Relaxed structures from a DFT study of Mg on Si's site at the 30° Shockley partial in Si (Fd-3m)

They can include metastable forms and reference structures, such as a clean host or a free molecule. Learned potentials proposed many of the starting structures, and made any amorphous part.

The defect in the dipole's cell (MgSi575, charge -1, net moment 1 μB), relaxed in r2SCAN:
576
Lattice="20.5541 -18.8822 0.9265 19.5229 18.8822 -0.7957 0 0 15.3992" pbc="T T T"
Si 11.99 9.03 -0.322
Si 27.567 9.825 -0.255
Si 16.501 5.887 -0.151
Si 25.387 6.668 -0.162
Si 25.363 9.018 -0.178
Si 14.23 9.813 -0.208
Si 14.248 12.182 -0.196
Si 16.553 3.531 -0.083
Si 23.234 3.528 -0.059
Si 23.176 5.881 -0.117
Si 18.726 6.669 -0.121
Si 18.704 9.026 -0.14
Si 20.928 9.808 -0.133
Si 20.934 12.165 -0.109
Si 23.155 12.95 -0.131
Si 16.489 12.964 -0.125
Si 16.54 15.328 -0.058
Si 23.189 15.307 -0.069
Si 21.024 2.74 -0.039
Si 18.787 16.111 -0.026
Si 12.38 -0.411 0.142
Si 18.918 -0.398 0.086
Si 14.552 0.389 0.07
Si 21.123 0.386 0.07
Si 12.421 -2.777 0.268
Si 25.766 -2.75 0.258
Si 28.055 -6.709 0.398
Si 10.286 -6.033 0.439
Si 10.282 -3.725 0.438
Si 30.279 -3.544 0.424
Si 30.273 -5.9 0.491
Si 8.046 -6.726 0.559
Si 32.516 -2.88 0.689
Si 5.873 -2.772 0.671
Si 5.952 -0.391 0.847
Si 3.788 0.409 0.937
Si 39.533 -0.402 1.069
Si 37.338 0.403 1.107
Mg 32.752 -0.418 1.162
Si 4.062 2.763 1.161
Si 6.331 3.528 1.242
Si 6.374 5.892 1.318
Si 33.134 3.595 1.435
Si 33.135 5.936 1.486
Si 8.624 6.644 1.518
Si 28.706 6.715 1.626
Si 28.689 9.054 1.64
Si 10.872 9.84 1.577
Si 9.186 -0.623 1.718
Si 10.951 2.694 1.68
Si 30.924 2.855 1.71
Si 13.136 5.879 1.679
Si 15.355 9.03 1.73
Si 13.175 3.517 1.762
Si 26.56 3.537 1.809
Si 19.844 5.881 1.813
Si 26.511 5.892 1.751
Si 15.368 6.668 1.756
Si 22.062 6.663 1.807
Si 22.037 9.017 1.789
Si 17.586 9.814 1.779
Si 24.254 9.799 1.755
Si 24.252 12.148 1.775
Si 17.599 12.175 1.801
Si 19.83 12.956 1.823
Si 17.683 2.743 1.865
Si 24.359 2.741 1.866
Si 19.901 3.526 1.873
Si 19.878 15.314 1.89
Si 22.106 16.107 1.879
Si 15.599 -0.4 2.043
Si 22.28 -0.4 1.985
Si 28.844 -0.376 2.001
Si 11.247 0.368 2.038
Si 17.805 0.391 2.007
Si 24.487 0.386 1.955
Si 17.957 -16.108 2.093
Si 20.185 -15.318 2.076
Si 20.18 -3.534 2.115
Si 15.726 -2.753 2.13
Si 22.398 -2.753 2.121
Si 20.239 -12.96 2.151
Si 15.821 -12.155 2.205
Si 22.467 -12.179 2.167
Si 15.821 -9.807 2.232
Si 22.485 -9.819 2.197
Si 18.037 -9.023 2.193
Si 24.716 -9.043 2.244
Si 18.015 -6.671 2.181
Si 24.706 -6.68 2.224
Si 13.57 -5.904 2.245
Si 20.233 -5.889 2.171
Si 13.527 -3.552 2.193
Si 26.908 -3.53 2.223
Si 26.937 -5.896 2.298
Si 9.168 -2.882 2.328
Si 29.133 -2.714 2.288
Si 29.197 -9.858 2.401
Si 11.387 -9.062 2.355
Si 11.374 -6.725 2.374
Si 31.44 -6.661 2.453
Si 6.94 -5.955 2.502
Si 6.959 -3.617 2.545
Si 30.844 0.652 2.518
Si 33.689 -5.89 2.648
Si 33.692 -3.521 2.66
Si 7.256 0.366 2.695
Si 35.96 -2.748 2.784
Si 2.716 -0.406 2.854
Si 0.526 0.4 2.903
Si 36.195 -0.382 3.009
Si 7.477 2.706 3.15
Si 34.068 0.537 3.247
Si 34.208 2.857 3.368
Si 32.03 6.72 3.432
Si 9.748 3.432 3.536
Si 9.753 5.822 3.477
Si 11.991 9.028 3.528
Si 29.802 3.729 3.582
Si 29.787 6.036 3.571
Si 11.988 6.648 3.577
Si 14.23 9.813 3.643
Si 27.582 9.812 3.592
Si 14.32 2.736 3.728
Si 27.666 2.761 3.736
Si 16.496 5.883 3.698
Si 23.186 5.881 3.729
Si 18.722 6.667 3.728
Si 25.397 6.672 3.682
Si 18.705 9.025 3.706
Si 25.369 9.022 3.669
Si 20.929 9.808 3.715
Si 14.244 12.182 3.654
Si 20.941 12.166 3.736
Si 16.483 12.967 3.723
Si 23.165 12.951 3.715
Si 21.031 2.741 3.807
Si 16.547 3.525 3.768
Si 23.24 3.526 3.786
Si 16.52 15.333 3.781
Si 23.212 15.309 3.774
Si 18.77 16.11 3.823
Si 18.959 -0.396 3.923
Si 25.51 -0.403 3.94
Si 21.164 0.388 3.906
Si 27.681 0.389 3.879
Si 21.273 -16.114 3.993
Si 23.515 -15.321 4.019
Si 19.058 -2.75 4.029
Si 12.229 -0.428 4.047
Si 14.441 0.386 3.95
Si 16.9 -15.28 4.05
Si 23.574 -12.962 4.095
Si 16.925 -12.933 4.115
Si 19.143 -12.158 4.086
Si 19.148 -9.805 4.116
Si 21.37 -9.028 4.119
Si 21.349 -6.673 4.105
Si 16.902 -5.89 4.107
Si 23.573 -5.898 4.133
Si 16.849 -3.538 4.054
Si 23.524 -3.542 4.07
Si 12.415 -2.774 4.124
Si 25.743 -2.751 4.11
Si 25.816 -12.187 4.16
Si 12.508 -9.832 4.25
Si 25.843 -9.82 4.182
Si 14.713 -9.025 4.168
Si 14.692 -6.677 4.158
Si 28.091 -6.658 4.25
Si 28.083 -9.039 4.298
Si 10.243 -5.912 4.295
Si 30.329 -5.832 4.343
Si 10.224 -3.552 4.3
Si 30.34 -3.439 4.28
Si 8.044 -6.724 4.409
Si 5.915 -2.792 4.512
Si 32.622 -2.701 4.615
Si 6.133 -0.43 4.633
Si 3.926 0.392 4.738
Si 39.478 -0.403 4.939
Si 30.888 0.655 4.896
Si 37.277 0.398 4.985
Si 4.083 2.756 4.998
Si 32.954 -0.37 5.074
Si 6.346 3.52 5.074
Si 6.385 5.889 5.158
Si 33.124 3.667 5.302
Si 30.924 2.92 5.446
Si 33.132 5.991 5.353
Si 8.631 6.647 5.362
Si 10.874 9.845 5.424
Si 10.925 2.679 5.545
Si 13.128 5.867 5.531
Si 28.694 6.734 5.529
Si 28.684 9.067 5.518
Si 13.161 3.5 5.616
Si 26.501 5.899 5.608
Si 15.363 6.658 5.607
Si 15.355 9.021 5.576
Si 22.038 9.015 5.635
Si 17.587 9.81 5.625
Si 24.254 9.796 5.604
Si 24.249 12.145 5.628
Si 17.603 12.172 5.642
Si 17.689 2.742 5.71
Si 24.348 2.745 5.724
Si 19.904 3.527 5.72
Si 26.548 3.545 5.655
Si 19.848 5.881 5.659
Si 22.065 6.662 5.652
Si 19.836 12.954 5.667
Si 19.885 15.313 5.726
Si 22.117 16.108 5.715
Si 15.634 -0.4 5.848
Si 28.939 -0.356 5.76
Si 17.831 0.391 5.827
Si 20.18 -15.319 5.933
Si 22.24 -0.401 5.87
Si 24.433 0.391 5.857
Si 17.951 -16.116 5.955
Si 20.234 -12.96 6.003
Si 22.464 -12.174 6.02
Si 22.485 -9.814 6.048
Si 18.039 -9.019 6.047
Si 18.013 -6.668 6.036
Si 20.23 -5.888 6.025
Si 13.533 -3.554 6.042
Si 20.175 -3.535 5.969
Si 15.73 -2.754 5.971
Si 22.39 -2.754 5.976
Si 11.094 0.348 5.988
Si 15.828 -12.141 6.058
Si 15.823 -9.796 6.086
Si 24.719 -9.034 6.095
Si 24.712 -6.671 6.073
Si 13.574 -5.906 6.088
Si 26.946 -5.881 6.146
Si 26.914 -3.513 6.068
Si 29.149 -2.693 6.139
Si 29.202 -9.852 6.248
Si 11.386 -9.063 6.18
Si 11.377 -6.728 6.175
Si 31.444 -6.652 6.307
Si 9.143 -2.872 6.305
Si 6.935 -5.959 6.356
Si 6.942 -3.622 6.423
Si 33.689 -5.889 6.497
Si 33.72 -3.515 6.561
Si 2.776 -0.405 6.645
Si 7.099 0.395 6.644
Si 35.986 -2.758 6.656
Si 0.582 0.398 6.703
Si 36.153 -0.393 6.914
Si 9.146 -0.62 6.959
Si 7.45 2.725 7.018
Si 33.944 0.423 7.059
Si 34.159 2.787 7.184
Si 9.747 5.83 7.329
Si 32.022 6.743 7.297
Si 9.734 3.442 7.391
Si 29.841 3.582 7.435
Si 29.821 5.935 7.42
Si 11.985 6.649 7.425
Si 11.992 9.029 7.374
Si 27.565 9.831 7.447
Si 16.505 5.88 7.543
Si 25.384 6.67 7.537
Si 25.362 9.02 7.522
Si 14.233 9.811 7.485
Si 14.255 12.18 7.497
Si 14.334 2.735 7.574
Si 27.658 2.772 7.583
Si 16.555 3.527 7.615
Si 23.231 3.53 7.641
Si 23.174 5.883 7.583
Si 18.728 6.667 7.576
Si 18.707 9.025 7.554
Si 20.931 9.806 7.564
Si 20.938 12.163 7.586
Si 23.158 12.948 7.565
Si 16.499 12.955 7.57
Si 16.555 15.315 7.636
Si 23.191 15.305 7.626
Si 27.821 0.422 7.686
Si 21.022 2.741 7.661
Si 18.799 16.106 7.669
Si 21.29 -16.116 7.835
Si 12.382 -0.411 7.841
Si 18.913 -0.397 7.789
Si 25.618 -0.395 7.76
Si 14.554 0.388 7.769
Si 21.116 0.387 7.774
Si 16.862 -15.315 7.902
Si 23.53 -15.324 7.858
Si 23.581 -12.964 7.937
Si 19.13 -12.172 7.938
Si 16.839 -3.534 7.907
Si 23.53 -3.535 7.918
Si 19.047 -2.749 7.882
Si 16.908 -12.957 7.967
Si 25.823 -12.193 8.004
Si 19.144 -9.815 7.966
Si 25.845 -9.824 8.029
Si 14.706 -9.025 8.021
Si 21.368 -9.031 7.97
Si 14.681 -6.677 8.013
Si 21.353 -6.674 7.954
Si 16.891 -5.887 7.96
Si 23.579 -5.893 7.982
Si 12.422 -2.777 7.967
Si 25.756 -2.747 7.958
Si 12.488 -9.799 8.11
Si 28.083 -9.041 8.146
Si 28.088 -6.66 8.1
Si 10.286 -6.032 8.139
Si 10.282 -3.724 8.137
Si 30.327 -3.444 8.141
Si 30.323 -5.836 8.198
Si 8.045 -6.721 8.261
Si 5.876 -2.773 8.367
Si 32.6 -2.715 8.502
Si 5.96 -0.393 8.537
Si 3.8 0.41 8.623
Si 39.561 -0.408 8.751
Si 37.372 0.396 8.795
Si 4.067 2.764 8.857
Si 6.334 3.53 8.94
Si 32.819 -0.376 8.972
Si 6.378 5.894 9.016
Si 33.12 3.614 9.151
Si 33.132 5.954 9.192
Si 8.627 6.647 9.215
Si 28.695 6.732 9.34
Si 28.683 9.068 9.349
Si 10.876 9.838 9.272
Si 9.186 -0.623 9.415
Si 10.951 2.693 9.379
Si 30.912 2.88 9.385
Si 13.137 5.876 9.376
Si 15.371 6.658 9.449
Si 15.361 9.016 9.418
Si 13.175 3.514 9.46
Si 26.551 3.545 9.514
Si 19.844 5.883 9.513
Si 26.504 5.899 9.455
Si 22.062 6.665 9.508
Si 22.037 9.018 9.489
Si 17.59 9.807 9.475
Si 24.253 9.8 9.456
Si 24.251 12.15 9.475
Si 17.607 12.167 9.497
Si 19.837 12.95 9.519
Si 17.683 2.744 9.566
Si 24.352 2.746 9.569
Si 19.9 3.528 9.575
Si 19.886 15.307 9.587
Si 22.113 16.105 9.575
Si 15.598 -0.398 9.746
Si 22.27 -0.4 9.692
Si 28.834 -0.376 9.675
Si 11.247 0.367 9.737
Si 17.803 0.392 9.711
Si 24.473 0.391 9.667
Si 17.967 -16.117 9.793
Si 20.192 -15.32 9.775
Si 20.24 -12.962 9.85
Si 20.176 -3.535 9.815
Si 15.725 -2.751 9.831
Si 22.393 -2.753 9.822
Si 15.821 -12.155 9.909
Si 22.469 -12.178 9.866
Si 15.82 -9.806 9.933
Si 22.486 -9.819 9.896
Si 18.036 -9.024 9.894
Si 24.718 -9.04 9.943
Si 18.013 -6.671 9.881
Si 24.708 -6.678 9.922
Si 13.569 -5.9 9.946
Si 20.23 -5.889 9.871
Si 13.526 -3.549 9.894
Si 26.903 -3.526 9.922
Si 26.94 -5.891 9.999
Si 9.167 -2.882 10.028
Si 29.129 -2.707 10.003
Si 30.9 0.613 9.979
Si 29.201 -9.853 10.099
Si 11.382 -9.05 10.061
Si 11.371 -6.716 10.078
Si 31.451 -6.661 10.155
Si 6.939 -5.953 10.204
Si 6.958 -3.615 10.246
Si 33.702 -5.909 10.341
Si 33.745 -3.542 10.408
Si 7.255 0.365 10.394
Si 36.014 -2.774 10.496
Si 2.742 -0.409 10.54
Si 0.562 0.398 10.582
Si 36.303 -0.417 10.711
Si 34.134 0.378 10.79
Si 7.477 2.704 10.848
Si 34.204 2.758 11.018
Si 32.028 6.724 11.135
Si 9.747 3.43 11.234
Si 9.752 5.82 11.174
Si 11.992 9.02 11.224
Si 29.804 3.712 11.283
Si 29.791 6.023 11.266
Si 11.988 6.642 11.273
Si 14.237 9.788 11.328
Si 27.579 9.816 11.301
Si 14.261 12.145 11.338
Si 14.319 2.737 11.429
Si 27.663 2.766 11.438
Si 16.495 5.884 11.398
Si 23.184 5.883 11.433
Si 18.721 6.667 11.429
Si 25.394 6.676 11.387
Si 18.704 9.025 11.408
Si 25.367 9.026 11.373
Si 20.929 9.809 11.416
Si 20.941 12.166 11.439
Si 16.494 12.948 11.423
Si 23.164 12.951 11.416
Si 21.03 2.743 11.51
Si 16.546 3.526 11.469
Si 23.239 3.528 11.492
Si 16.543 15.309 11.5
Si 23.212 15.31 11.476
Si 18.788 16.102 11.523
Si 18.958 -0.395 11.627
Si 25.536 -0.4 11.634
Si 21.163 0.39 11.614
Si 27.714 0.397 11.58
Si 21.283 -16.115 11.689
Si 16.887 -15.318 11.745
Si 23.522 -15.321 11.716
Si 19.057 -2.749 11.731
Si 12.226 -0.427 11.748
Si 14.439 0.387 11.651
Si 16.917 -12.96 11.813
Si 23.577 -12.962 11.792
Si 19.136 -12.172 11.784
Si 19.144 -9.815 11.814
Si 21.367 -9.034 11.817
Si 21.348 -6.677 11.803
Si 16.902 -5.89 11.807
Si 23.572 -5.899 11.831
Si 16.849 -3.537 11.755
Si 23.522 -3.542 11.768
Si 12.414 -2.772 11.825
Si 25.742 -2.751 11.81
Si 25.819 -12.188 11.858
Si 25.843 -9.821 11.881
Si 14.712 -9.025 11.868
Si 14.692 -6.677 11.858
Si 28.093 -6.662 11.948
Si 12.506 -9.827 11.951
Si 28.083 -9.042 11.996
Si 10.241 -5.908 11.999
Si 30.332 -5.843 12.043
Si 10.222 -3.548 12.002
Si 30.352 -3.453 11.982
Si 8.042 -6.721 12.114
Si 5.915 -2.791 12.213
Si 32.644 -2.733 12.331
Si 6.132 -0.429 12.336
Si 3.923 0.39 12.441
Si 30.973 0.597 12.44
Si 39.543 -0.413 12.616
Si 33.048 -0.4 12.693
Si 37.371 0.391 12.67
Si 4.082 2.754 12.699
Si 6.345 3.517 12.774
Si 6.383 5.884 12.858
Si 33.145 3.617 12.967
Si 33.139 5.953 13.031
Si 30.95 2.851 13.109
Si 8.629 6.64 13.06
Si 10.872 9.832 13.12
Si 10.923 2.68 13.245
Si 13.127 5.869 13.232
Si 28.704 6.716 13.231
Si 28.689 9.055 13.218
Si 13.159 3.501 13.316
Si 26.505 5.897 13.309
Si 15.362 6.66 13.307
Si 15.353 9.023 13.279
Si 22.036 9.017 13.338
Si 17.586 9.808 13.329
Si 24.251 9.798 13.306
Si 24.247 12.147 13.331
Si 29.018 -0.37 13.427
Si 17.687 2.745 13.412
Si 24.354 2.743 13.426
Si 19.903 3.528 13.422
Si 26.553 3.543 13.362
Si 19.846 5.883 13.361
Si 22.063 6.664 13.355
Si 17.603 12.169 13.352
Si 19.835 12.954 13.371
Si 19.887 15.313 13.436
Si 22.117 16.108 13.42
Si 15.632 -0.4 13.549
Si 17.828 0.393 13.53
Si 20.188 -15.317 13.628
Si 22.258 -0.401 13.568
Si 24.459 0.389 13.557
Si 17.967 -16.12 13.65
Si 20.238 -12.96 13.701
Si 22.466 -12.174 13.717
Si 22.485 -9.815 13.746
Si 18.038 -9.023 13.745
Si 18.014 -6.671 13.734
Si 20.231 -5.889 13.723
Si 13.533 -3.555 13.742
Si 20.177 -3.535 13.668
Si 15.73 -2.753 13.672
Si 22.393 -2.754 13.676
Si 11.09 0.35 13.689
Si 15.827 -12.152 13.752
Si 15.823 -9.804 13.782
Si 24.717 -9.038 13.793
Si 24.71 -6.675 13.769
Si 13.574 -5.907 13.788
Si 26.942 -5.891 13.844
Si 26.913 -3.521 13.761
Si 29.148 -2.717 13.834
Si 29.198 -9.862 13.947
Si 11.387 -9.065 13.882
Si 11.376 -6.728 13.876
Si 31.441 -6.672 14.007
Si 9.141 -2.87 14.008
Si 6.933 -5.956 14.06
Si 6.94 -3.619 14.126
Si 33.704 -5.945 14.168
Si 33.73 -3.602 14.246
Si 35.981 -2.766 14.349
Si 7.092 0.395 14.349
Si 2.773 -0.404 14.355
Si 0.577 0.395 14.417
Si 36.238 -0.4 14.555
Si 34.101 0.444 14.615
Si 9.142 -0.619 14.663
Si 7.448 2.724 14.72
Si 34.199 2.781 14.853
Si 9.745 5.829 15.03
Si 32.034 6.717 14.982
Si 9.732 3.442 15.092
Si 29.873 3.525 15.125
Si 29.841 5.891 15.11
Si 11.983 6.65 15.127
Si 14.332 2.736 15.275
Si 27.676 2.76 15.28
Si 27.885 0.416 15.374
Si 21.285 -16.119 15.536
Si 25.664 -0.397 15.454
Si 16.878 -15.295 15.59
Si 23.524 -15.33 15.559
Si 23.574 -12.973 15.637
Si 19.139 -12.163 15.635
Si 16.841 -3.536 15.606
Si 23.537 -3.533 15.617
Si 19.049 -2.75 15.581
Si 16.921 -12.945 15.663
Si 25.813 -12.208 15.703
Si 19.15 -9.809 15.665
Si 25.829 -9.845 15.728
Si 14.707 -9.031 15.718
Si 21.372 -9.027 15.669
Si 14.681 -6.682 15.71
Si 21.357 -6.671 15.653
Si 16.892 -5.89 15.658
Si 23.583 -5.892 15.681
Si 12.493 -9.819 15.801
Si 28.062 -9.075 15.845
